Relaxed structures from a DFT study of gaseous TaCl4I; name: tetrachloroiodotantalum

They can include metastable forms and fragments. An ion may have rearranged or come apart. Learned potentials proposed many of the starting structures.

The cation of TaCl4I (4 Cl, 1 I and 1 Ta atoms, charge +1, doublet), relaxed in ωB97X-D3(BJ):
6
pbc="F F F"
Ta -0.226 0.025 -0.087
Cl -1.636 -1.663 0.092
Cl -1.083 1.424 1.458
Cl 1.562 -1.202 -0.99
Cl -0.656 1.188 -1.916
I 2.04 0.228 1.444

The anion of TaCl4I (4 Cl, 1 I and 1 Ta atoms, charge -1, doublet), relaxed in ωB97X-D3(BJ):
6
pbc="F F F"
Ta -0.019 0.056 -0.039
Cl 1.133 2.067 -0.008
Cl 0.253 -1.606 -1.644
Cl -1.729 1.077 -1.373
Cl -1.601 -0.506 1.574
I 1.963 -1.087 1.49
